Relaxed structures from a DFT study of Sn on Si's site next to interstitial Si in Si (Fd-3m)

They can include metastable forms, forms that only their symmetry keeps from distorting, and reference structures, such as a clean host or a free molecule. Many lattices were held, and may come from another functional. Learned potentials proposed many of the starting structures, and made any amorphous part.

A supercell with the defect (64 Si and 1 Sn atoms, charge +2), relaxed in r2SCAN:
65
Lattice="10.8884 0 0 0 0 10.8885 0 -10.8885 0" pbc="T T T"
Si 0.64 -10.218 0.685
Si 6.129 -10.193 0.694
Si 8.859 -7.498 0.673
Si 0.669 -4.775 0.692
Si 3.36 -1.975 0.722
Si 8.86 -2.02 0.702
Si 3.246 -7.623 0.838
Si 6.255 -4.713 0.799
Si 10.202 -8.846 2.046
Si 10.207 -3.401 2.044
Si 7.486 -0.668 2.045
Si 4.758 -8.883 2.085
Si 7.563 -6.175 2.106
Si 1.994 -6.122 2.088
Si 4.761 -3.371 2.099
Si 1.99 -0.62 2.092
Si 3.399 -10.219 3.443
Si 8.846 -10.206 3.404
Si 0.658 -7.499 3.425
Si 6.11 -7.494 3.413
Si 3.39 -4.776 3.414
Si 8.871 -4.768 3.427
Si 0.669 -2.053 3.413
Si 6.141 -2.023 3.422
Si 2.039 -8.846 4.769
Si 7.492 -8.843 4.756
Si 4.765 -6.124 4.762
Si 10.208 -6.137 4.765
Si 2.039 -3.4 4.764
Si 7.492 -3.403 4.76
Si 4.765 -0.695 4.762
Si 10.212 -0.674 4.757
Si 0.676 -10.204 6.122
Si 6.118 -10.218 6.085
Si 3.411 -7.498 6.111
Si 8.86 -7.491 6.111
Si 0.657 -4.765 6.101
Si 6.135 -4.778 6.111
Si 8.866 -2.055 6.105
Si 3.38 -2.018 6.111
Si 4.771 -8.884 7.444
Si 1.976 -6.176 7.406
Si 7.523 -6.119 7.448
Si 4.77 -3.374 7.417
Si 7.547 -0.631 7.425
Si 10.214 -8.843 7.479
Si 10.211 -3.401 7.48
Si 2.034 -0.666 7.482
Si 6.264 -7.618 8.708
Si 3.281 -4.713 8.714
Si 3.386 -10.19 8.839
Si 8.861 -4.778 8.836
Si 0.66 -2.02 8.83
Si 6.179 -1.966 8.792
Si 8.886 -10.218 8.854
Si 0.669 -7.494 8.861
Si 1.997 -8.882 10.214
Si 7.527 -8.885 10.202
Sn 4.752 -6.286 10.215
Si 10.208 -6.125 10.207
Si 4.767 -3.46 10.203
Si 1.983 -3.37 10.209
Si 7.554 -3.374 10.2
Si 10.209 -0.695 10.208
Si 4.76 -0.624 10.207

A supercell with the defect (64 Si and 1 Sn atoms, charge +2), relaxed in HSE06:
65
Lattice="10.8884 0 0 0 0 10.8885 0 -10.8885 0" pbc="T T T"
Si 0.639 -10.218 0.684
Si 6.128 -10.193 0.694
Si 8.861 -7.499 0.671
Si 0.668 -4.775 0.692
Si 3.356 -1.972 0.726
Si 8.859 -2.019 0.703
Si 3.246 -7.622 0.837
Si 6.261 -4.719 0.806
Si 10.202 -8.846 2.045
Si 10.207 -3.401 2.044
Si 7.486 -0.667 2.045
Si 4.759 -8.882 2.085
Si 7.568 -6.179 2.108
Si 1.994 -6.121 2.088
Si 4.761 -3.371 2.1
Si 1.989 -0.619 2.094
Si 3.4 -10.218 3.443
Si 8.846 -10.206 3.405
Si 0.658 -7.498 3.425
Si 6.11 -7.494 3.414
Si 3.39 -4.776 3.414
Si 8.871 -4.767 3.427
Si 0.669 -2.053 3.414
Si 6.141 -2.022 3.422
Si 2.038 -8.846 4.768
Si 7.492 -8.843 4.757
Si 4.765 -6.123 4.762
Si 10.208 -6.137 4.765
Si 2.039 -3.4 4.764
Si 7.492 -3.403 4.76
Si 4.765 -0.695 4.763
Si 10.212 -0.674 4.757
Si 0.676 -10.205 6.123
Si 6.118 -10.218 6.086
Si 3.412 -7.499 6.11
Si 8.86 -7.492 6.111
Si 0.656 -4.764 6.1
Si 6.134 -4.778 6.112
Si 8.866 -2.055 6.105
Si 3.379 -2.018 6.112
Si 4.771 -8.884 7.444
Si 1.974 -6.178 7.402
Si 7.523 -6.119 7.448
Si 4.772 -3.372 7.419
Si 7.551 -0.628 7.422
Si 10.214 -8.842 7.48
Si 10.21 -3.401 7.48
Si 2.035 -0.665 7.482
Si 6.263 -7.617 8.708
Si 3.274 -4.718 8.709
Si 3.386 -10.191 8.839
Si 8.859 -4.778 8.836
Si 0.66 -2.02 8.83
Si 6.184 -1.958 8.788
Si 8.886 -10.218 8.855
Si 0.669 -7.494 8.861
Si 1.998 -8.881 10.213
Si 7.526 -8.885 10.202
Sn 4.753 -6.286 10.215
Si 10.209 -6.123 10.206
Si 4.769 -3.468 10.202
Si 1.982 -3.37 10.209
Si 7.553 -3.373 10.199
Si 10.208 -0.695 10.208
Si 4.76 -0.625 10.207

A supercell with the defect (64 Si and 1 Sn atoms, charge +2), relaxed in PBEsol:
65
Lattice="10.8884 0 0 0 0 10.8885 0 -10.8885 0" pbc="T T T"
Si 0.635 -10.217 0.683
Si 6.126 -10.192 0.693
Si 8.86 -7.498 0.671
Si 0.67 -4.773 0.69
Si 3.353 -1.968 0.729
Si 8.855 -2.021 0.703
Si 3.24 -7.625 0.844
Si 6.261 -4.722 0.801
Si 10.201 -8.845 2.045
Si 10.205 -3.401 2.042
Si 7.484 -0.665 2.046
Si 4.758 -8.884 2.086
Si 7.569 -6.179 2.111
Si 1.992 -6.116 2.091
Si 4.761 -3.371 2.092
Si 1.985 -0.611 2.097
Si 3.401 -10.218 3.447
Si 8.846 -10.205 3.405
Si 0.66 -7.502 3.425
Si 6.107 -7.494 3.414
Si 3.393 -4.773 3.413
Si 8.874 -4.768 3.429
Si 0.669 -2.055 3.412
Si 6.143 -2.027 3.42
Si 2.04 -8.846 4.77
Si 7.492 -8.841 4.756
Si 4.764 -6.122 4.763
Si 10.208 -6.142 4.765
Si 2.041 -3.399 4.764
Si 7.493 -3.404 4.761
Si 4.765 -0.702 4.761
Si 10.214 -0.673 4.755
Si 0.675 -10.204 6.122
Si 6.115 -10.217 6.081
Si 3.412 -7.499 6.112
Si 8.858 -7.491 6.114
Si 0.653 -4.764 6.096
Si 6.133 -4.776 6.111
Si 8.868 -2.055 6.103
Si 3.379 -2.019 6.114
Si 4.77 -8.886 7.445
Si 1.97 -6.179 7.398
Si 7.523 -6.112 7.448
Si 4.771 -3.373 7.422
Si 7.554 -0.622 7.418
Si 10.215 -8.841 7.479
Si 10.211 -3.401 7.48
Si 2.035 -0.663 7.483
Si 6.27 -7.619 8.703
Si 3.278 -4.721 8.708
Si 3.387 -10.19 8.841
Si 8.861 -4.776 8.838
Si 0.664 -2.024 8.829
Si 6.186 -1.958 8.785
Si 8.891 -10.218 8.858
Si 0.67 -7.494 8.863
Si 1.997 -8.883 10.214
Si 7.527 -8.887 10.204
Sn 4.751 -6.291 10.215
Si 10.209 -6.122 10.206
Si 4.766 -3.462 10.204
Si 1.991 -3.371 10.21
Si 7.549 -3.375 10.198
Si 10.209 -0.701 10.209
Si 4.759 -0.63 10.208

A supercell with the defect (64 Si and 1 Sn atoms, charge +2), relaxed in RPBE:
65
Lattice="10.8884 0 0 0 0 10.8885 0 -10.8885 0" pbc="T T T"
Si 0.636 -10.218 0.684
Si 6.127 -10.193 0.693
Si 8.861 -7.498 0.671
Si 0.67 -4.773 0.69
Si 3.354 -1.969 0.729
Si 8.857 -2.02 0.702
Si 3.234 -7.631 0.849
Si 6.263 -4.718 0.805
Si 10.202 -8.845 2.045
Si 10.205 -3.401 2.042
Si 7.485 -0.666 2.045
Si 4.758 -8.885 2.087
Si 7.568 -6.179 2.11
Si 1.991 -6.116 2.091
Si 4.761 -3.37 2.094
Si 1.985 -0.615 2.097
Si 3.4 -10.219 3.446
Si 8.846 -10.205 3.404
Si 0.659 -7.5 3.425
Si 6.108 -7.493 3.414
Si 3.392 -4.773 3.413
Si 8.873 -4.767 3.428
Si 0.668 -2.055 3.413
Si 6.143 -2.024 3.42
Si 2.039 -8.846 4.77
Si 7.492 -8.841 4.756
Si 4.764 -6.122 4.763
Si 10.208 -6.139 4.765
Si 2.04 -3.399 4.764
Si 7.492 -3.403 4.76
Si 4.765 -0.7 4.762
Si 10.213 -0.673 4.756
Si 0.676 -10.204 6.122
Si 6.117 -10.218 6.081
Si 3.413 -7.499 6.111
Si 8.859 -7.491 6.112
Si 0.655 -4.764 6.098
Si 6.133 -4.775 6.111
Si 8.868 -2.055 6.103
Si 3.38 -2.018 6.113
Si 4.771 -8.886 7.444
Si 1.971 -6.179 7.401
Si 7.525 -6.113 7.446
Si 4.771 -3.372 7.422
Si 7.553 -0.624 7.419
Si 10.214 -8.842 7.479
Si 10.211 -3.401 7.48
Si 2.035 -0.664 7.483
Si 6.274 -7.622 8.7
Si 3.275 -4.717 8.707
Si 3.388 -10.19 8.84
Si 8.861 -4.775 8.837
Si 0.663 -2.022 8.829
Si 6.185 -1.957 8.785
Si 8.89 -10.219 8.856
Si 0.669 -7.493 8.862
Si 1.996 -8.885 10.213
Si 7.527 -8.887 10.203
Sn 4.75 -6.298 10.217
Si 10.208 -6.122 10.206
Si 4.767 -3.462 10.203
Si 1.988 -3.37 10.21
Si 7.549 -3.372 10.198
Si 10.209 -0.7 10.209
Si 4.759 -0.629 10.207
